Relaxed surfaces of Sr3Au4Al4 (I-43m)

Miller indices refer to the conventional cell with roughly a = 8.1 Å. A slab's termination, or an adsorbate's site, needn't be the most stable one. Unless it was free, the lattice is the bulk crystal's, which may come from another functional.

A (110) slab (8 Al, 8 Au and 6 Sr atoms), relaxed in RPBE with the first 13 atoms held:
22
Lattice="7.067 0 0 -2.3557 6.6628 0 0 0 25.442" pbc="T T F"
Al 2.975 4.207 6.569
Au 1.585 2.241 7.346
Sr 4.765 1.575 7.71
Sr -0.104 5.017 7.71
Au 3.821 5.403 8.57
Al 0.612 0.865 9.224
Au 2.676 0 10.722
Al 5.232 0 10.722
Au -0.892 2.523 10.722
Sr 2.356 3.331 10.722
Al -1.744 4.933 10.722
Al 0.612 0.865 12.22
Au 3.819 5.401 12.907
Sr 4.649 1.629 13.634
Sr -0.014 4.926 13.634
Au 1.489 2.106 14.27
Al 3.053 4.318 15.092
Au 5.292 3.383 16.265
Au 1.426 6.117 16.265
Sr 0.11 0.156 16.617
Al 3.057 1.949 16.643
Al 0.819 3.532 16.643

A (110) slab with H added as an adsorbate (8 Al, 8 Au, 1 H and 6 Sr atoms), relaxed in RPBE with the first 16 atoms held:
23
Lattice="7.067 0 0 -2.3557 6.6628 0 0 0 25.442" pbc="T T F"
Sr 0.114 0.162 6.331
Al 3.061 1.953 6.333
Al 0.821 3.537 6.333
Au 5.294 3.399 6.679
Au 1.439 6.124 6.679
Al 3.059 4.326 7.856
Au 1.501 2.122 8.689
Sr 4.711 1.666 9.335
Sr 0 4.997 9.335
Au 3.819 5.401 10.035
Al 0.612 0.865 10.722
Au 2.676 0 12.22
Al 5.232 0 12.22
Au -0.892 2.523 12.22
Sr 2.356 3.331 12.22
Al -1.744 4.933 12.22
Al 0.565 0.823 13.613
Au 3.838 5.401 14.364
Sr 4.864 1.602 15.338
Sr -0.067 5.046 15.267
Au 1.567 2.233 15.454
Al 3.044 4.113 16.358
H 4.399 3.414 17.121

A (110) slab with H added as an adsorbate (8 Al, 8 Au, 1 H and 6 Sr atoms), relaxed in RPBE with the first 16 atoms held:
23
Lattice="7.067 0 0 -2.3557 6.6628 0 0 0 25.442" pbc="T T F"
Sr 0.114 0.162 6.331
Al 3.061 1.953 6.333
Al 0.821 3.537 6.333
Au 5.294 3.399 6.679
Au 1.439 6.124 6.679
Al 3.059 4.326 7.856
Au 1.501 2.122 8.689
Sr 4.711 1.666 9.335
Sr 0 4.997 9.335
Au 3.819 5.401 10.035
Al 0.612 0.865 10.722
Au 2.676 0 12.22
Al 5.232 0 12.22
Au -0.892 2.523 12.22
Sr 2.356 3.331 12.22
Al -1.744 4.933 12.22
Al 0.588 0.831 13.613
Au 3.833 5.421 14.416
Sr 4.857 1.589 15.232
Sr -0.121 5.109 15.232
Au 1.607 2.272 15.476
Al 2.977 4.21 16.429
H 3.166 4.478 18.021

A (110) slab with OH added as an adsorbate (8 Al, 8 Au, 1 H, 1 O and 6 Sr atoms), relaxed in RPBE with the first 16 atoms held:
24
Lattice="7.067 0 0 -2.3557 6.6628 0 0 0 25.442" pbc="T T F"
Sr 0.114 0.162 6.331
Al 3.061 1.953 6.333
Al 0.821 3.537 6.333
Au 5.294 3.399 6.679
Au 1.439 6.124 6.679
Al 3.059 4.326 7.856
Au 1.501 2.122 8.689
Sr 4.711 1.666 9.335
Sr 0 4.997 9.335
Au 3.819 5.401 10.035
Al 0.612 0.865 10.722
Au 2.676 0 12.22
Al 5.232 0 12.22
Au -0.892 2.523 12.22
Sr 2.356 3.331 12.22
Al -1.744 4.933 12.22
Al 0.593 0.819 13.669
Au 3.799 5.383 14.319
Sr 4.74 1.431 15.275
Au 1.587 2.186 15.568
Sr -0.336 4.818 15.552
Al 3.074 4.116 16.338
O 4.838 3.5 16.93
H 4.911 3.251 17.868

A (110) slab with OH added as an adsorbate (8 Al, 8 Au, 1 H, 1 O and 6 Sr atoms), relaxed in RPBE with the first 16 atoms held:
24
Lattice="7.067 0 0 -2.3557 6.6628 0 0 0 25.442" pbc="T T F"
Sr 0.114 0.162 6.331
Al 3.061 1.953 6.333
Al 0.821 3.537 6.333
Au 5.294 3.399 6.679
Au 1.439 6.124 6.679
Al 3.059 4.326 7.856
Au 1.501 2.122 8.689
Sr 4.711 1.666 9.335
Sr 0 4.997 9.335
Au 3.819 5.401 10.035
Al 0.612 0.865 10.722
Au 2.676 0 12.22
Al 5.232 0 12.22
Au -0.892 2.523 12.22
Sr 2.356 3.331 12.22
Al -1.744 4.933 12.22
Al 0.604 0.854 13.636
Au 3.841 5.432 14.41
Sr 4.84 1.604 15.191
Sr -0.101 5.098 15.191
Au 1.609 2.275 15.524
Al 2.991 4.229 16.428
O 3.317 4.691 18.101
H 2.932 4.146 18.803

A (110) slab (8 Al, 8 Au and 6 Sr atoms), relaxed in r2SCAN with the first 11 atoms held:
22
Lattice="6.9445 0 0 -2.3148 6.5474 0 0 0 25.2679" pbc="T T F"
Al 2.93 4.144 6.571
Au 1.571 2.222 7.364
Sr 4.687 1.542 7.677
Sr -0.108 4.933 7.677
Au 3.756 5.312 8.534
Al 0.601 0.85 9.175
Au 2.63 0 10.648
Al 5.141 0 10.648
Au -0.877 2.479 10.648
Sr 2.315 3.274 10.648
Al -1.714 4.847 10.648
Al 0.602 0.851 12.118
Au 3.738 5.287 12.781
Sr 4.544 1.564 13.504
Sr -0.04 4.805 13.504
Au 1.44 2.037 14.165
Al 2.983 4.219 14.919
Au 5.191 3.311 16.064
Au 1.392 5.998 16.064
Sr 0.078 0.11 16.472
Al 3.001 1.9 16.461
Al 0.792 3.462 16.461

A (110) slab with H added as an adsorbate (8 Al, 8 Au, 1 H and 6 Sr atoms), relaxed in r2SCAN with the first 11 atoms held:
23
Lattice="6.9445 0 0 -2.3148 6.5474 0 0 0 25.2679" pbc="T T F"
Sr 0.094 0.133 6.303
Al 3.017 1.919 6.331
Al 0.804 3.484 6.331
Au 5.206 3.343 6.702
Au 1.417 6.023 6.702
Al 2.998 4.24 7.844
Au 1.466 2.073 8.631
Sr 4.63 1.637 9.285
Sr 0 4.911 9.285
Au 3.753 5.308 9.973
Al 0.601 0.85 10.648
Al 5.131 0.045 12.095
Al 5.224 4.86 12.126
Au 6.054 2.498 12.153
Sr 2.339 3.236 12.212
Au 0.316 6.497 12.157
Al 0.549 0.801 13.522
Au 3.722 5.314 14.19
Sr 4.702 1.394 15.244
Sr -0.249 4.769 15.246
Au 1.577 2.145 15.337
Al 3.037 4.012 16.157
H 4.555 3.418 16.732

A (110) slab with H added as an adsorbate (8 Al, 8 Au, 1 H and 6 Sr atoms), relaxed in r2SCAN with the first 11 atoms held:
23
Lattice="6.9445 0 0 -2.3148 6.5474 0 0 0 25.2679" pbc="T T F"
Sr 0.094 0.133 6.303
Al 3.017 1.919 6.331
Al 0.804 3.484 6.331
Au 5.206 3.343 6.702
Au 1.417 6.023 6.702
Al 2.998 4.24 7.844
Au 1.466 2.073 8.631
Sr 4.63 1.637 9.285
Sr 0 4.911 9.285
Au 3.753 5.308 9.973
Al 0.601 0.85 10.648
Au 2.673 0.038 12.098
Al 5.177 0.042 12.15
Au -0.855 2.533 12.098
Al -1.686 4.895 12.15
Sr 2.342 3.312 12.263
Al 0.606 0.857 13.465
Au 3.809 5.387 14.317
Sr 4.91 1.671 15.137
Sr -0.061 5.186 15.137
Au 1.618 2.288 15.277
Al 2.953 4.177 16.279
H 3.111 4.4 17.866

A (110) slab with CO added as an adsorbate (8 Al, 8 Au, 1 C, 1 O and 6 Sr atoms), relaxed in r2SCAN with the first 11 atoms held:
24
Lattice="6.9445 0 0 -2.3148 6.5474 0 0 0 25.2679" pbc="T T F"
Al 2.93 4.144 6.571
Au 1.571 2.222 7.364
Sr 4.687 1.542 7.677
Sr -0.108 4.933 7.677
Au 3.756 5.312 8.534
Al 0.601 0.85 9.175
Au 2.63 0 10.648
Al 5.141 0 10.648
Au -0.877 2.479 10.648
Sr 2.315 3.274 10.648
Al -1.714 4.847 10.648
Al 0.61 0.863 12.155
Au 3.732 5.277 12.751
Sr 4.512 1.51 13.471
Sr -0.08 4.757 13.471
Au 1.396 1.974 14.302
Al 2.926 4.139 14.83
Au 5.128 3.355 15.955
Au 1.454 5.953 15.955
Al 3.133 1.798 16.436
Al 0.651 3.554 16.436
Sr 4.617 6.53 16.714
C 1.548 2.189 17.65
O 0.991 1.402 18.441

A (110) slab with CO added as an adsorbate (8 Al, 8 Au, 1 C, 1 O and 6 Sr atoms), relaxed in r2SCAN with the first 11 atoms held:
24
Lattice="6.9445 0 0 -2.3148 6.5474 0 0 0 25.2679" pbc="T T F"
Sr 0.094 0.133 6.303
Al 3.017 1.919 6.331
Al 0.804 3.484 6.331
Au 5.206 3.343 6.702
Au 1.417 6.023 6.702
Al 2.998 4.24 7.844
Au 1.466 2.073 8.631
Sr 4.63 1.637 9.285
Sr 0 4.911 9.285
Au 3.753 5.308 9.973
Al 0.601 0.85 10.648
Au -0.895 2.539 11.992
Al 5.169 0.054 12.108
Au 2.661 0.047 12.171
Sr 2.215 3.402 12.216
Al -1.683 4.888 12.238
Al 0.577 0.857 13.446
Au 3.73 5.452 14.33
Sr 4.775 1.877 14.908
Au 1.38 2.445 15.184
Sr -0.146 5.316 15.461
C 2.401 5.746 16.213
O 3.989 0.212 16.425
Al 3.004 3.987 16.432

A (110) slab (8 Al, 8 Au and 6 Sr atoms), relaxed in r2SCAN with the first 11 atoms held:
22
Lattice="6.9445 0 0 -2.3148 6.5474 0 0 0 25.2679" pbc="T T F"
Sr 0.094 0.133 6.303
Al 3.017 1.919 6.331
Al 0.804 3.484 6.331
Au 5.206 3.343 6.702
Au 1.417 6.023 6.702
Al 2.998 4.24 7.844
Au 1.466 2.073 8.631
Sr 4.63 1.637 9.285
Sr 0 4.911 9.285
Au 3.753 5.308 9.973
Al 0.601 0.85 10.648
Au 2.664 0.011 12.083
Al 5.16 0.039 12.148
Au -0.88 2.515 12.081
Al -1.684 4.878 12.149
Sr 2.334 3.306 12.174
Al 0.606 0.859 13.464
Au 3.787 5.358 14.267
Sr 4.821 1.672 15.101
Sr -0.036 5.107 15.107
Au 1.588 2.25 15.282
Al 2.928 4.144 16.195
